Relaxed surfaces of SnPbS2 (Pmn21)

Miller indices refer to the conventional cell with roughly a = 4.0 Å, b = 11.3 Å, c = 4.2 Å. A slab's termination, or an adsorbate's site, needn't be the most stable one. Unless it was free, the lattice is the bulk crystal's, which may come from another functional.

A (010) slab (2 Pb, 4 S and 2 Sn atoms), relaxed in r2SCAN+rVV10 with the first 4 atoms held:
8
Lattice="4.0666 0 0 0 4.3434 0 0 0 23.1028" pbc="T T F"
S 2.033 2.032 9.788
Sn 0 3.718 10.122
Pb 2.033 0.432 12.93
S 0 2.332 13.185
Sn 2.033 1.574 7.242
S 0 4.196 7.57
S 2.033 0.165 15.615
Pb 0 2.571 15.855

A (120) slab (8 Pb, 16 S and 8 Sn atoms), relaxed in r2SCAN+rVV10:
32
Lattice="4.3434 0 0 0 14.0783 0 0 0 27.749" pbc="T T F"
Pb 0.214 9.465 7.455
Sn 1.919 2.293 7.65
S 0.176 11.655 8.78
S 2.051 4.409 8.872
S 2.344 8.458 8.886
S 4.171 1.411 9.094
Pb 2.56 10.749 10.462
Sn 3.738 3.592 10.612
Pb 0.411 6.956 10.581
Sn 1.496 13.988 10.627
S 1.995 2.062 12.043
S 0.177 9.215 12.037
S 2.348 6.033 12.324
S 4.141 13.127 12.433
Pb 2.618 8.305 13.822
Sn 3.671 1.217 13.87
Pb 0.447 4.598 13.927
Sn 1.5 11.687 13.879
S 1.969 13.855 15.316
S 0.176 6.87 15.425
S 2.349 3.689 15.712
S 4.167 10.841 15.706
Sn 1.566 9.312 17.137
Sn 3.667 12.994 17.122
Pb 2.583 5.948 17.168
Pb 0.388 2.155 17.287
S 2 11.493 18.655
S 0.173 4.446 18.862
S 4.222 8.495 18.877
S 2.348 1.248 18.969
Sn 4.091 10.611 20.099
Pb 2.385 3.438 20.294

A (121) slab (8 Pb, 16 S and 8 Sn atoms), relaxed in r2SCAN+rVV10 with the first 12 atoms held:
32
Lattice="5.95 0 0 -0.3913 12.9344 0 0 0 24.5469" pbc="T T F"
Sn 2.127 11.837 10.584
S 4.286 8.188 10.974
S 5.456 11.981 11.032
Pb 1.509 8.329 11.256
Sn 5.493 1.49 11.921
S 2.873 1.041 12.062
Pb 1.705 4.334 12.533
S 4.481 4.646 12.485
Sn 5.298 10.475 13.221
S 1.506 6.826 13.611
S 2.677 10.619 13.669
Pb 4.68 6.966 13.893
Pb 1.416 7.264 7.344
S 4.28 7.303 7.267
Sn 5.51 0.022 8.433
S 2.892 0.365 8.427
S 1.253 9.643 8.515
Pb 4.391 9.566 8.613
S -0.072 2.357 9.455
Pb 4.457 5.797 9.638
Sn 2.559 2.527 9.772
S 1.347 6.011 9.789
S -0.308 12.664 14.653
Pb 4.652 3.195 14.916
Sn 2.337 12.905 14.929
S 1.528 3.338 15.087
Sn 2.372 9.229 15.894
S -0.204 9.289 15.989
S 4.492 5.503 16.227
Pb 1.705 5.755 16.235
S 2.716 11.437 17.142
Sn 5.373 11.556 17.073

A (101) slab (8 Pb, 16 S and 8 Sn atoms), relaxed in r2SCAN+rVV10 with the first 10 atoms held:
32
Lattice="5.95 0 0 0 11.4913 0 0 0 25.5328" pbc="T T F"
S 0.093 1.122 10.51
S 3.068 10.369 10.51
S 4.873 4.519 12.2
S 1.898 6.973 12.2
Pb 2.096 4.264 12.386
Pb 5.071 7.227 12.386
Sn 5.885 1.456 13.147
Sn 2.91 10.035 13.147
S 3.264 1.122 13.479
S 0.289 10.369 13.479
S 3.112 1.167 7.725
S 0.137 10.325 7.725
Sn 5.755 1.374 7.816
Sn 2.78 10.118 7.816
S 1.836 4.388 9.374
S 4.811 7.104 9.374
Pb 4.993 4.449 9.485
Pb 2.018 7.042 9.485
Sn 2.763 1.585 10.316
Sn 5.738 9.907 10.316
S 1.957 4.545 15.297
S 4.932 6.946 15.297
Pb 5.039 4.169 15.475
Pb 2.064 7.323 15.475
Sn 2.968 1.278 16.129
Sn 5.943 10.213 16.129
S 0.41 1.224 16.191
S 3.385 10.267 16.191
Pb 2.057 4.315 18.062
Pb 5.032 7.177 18.062
S 4.934 4.512 18.17
S 1.959 6.98 18.17
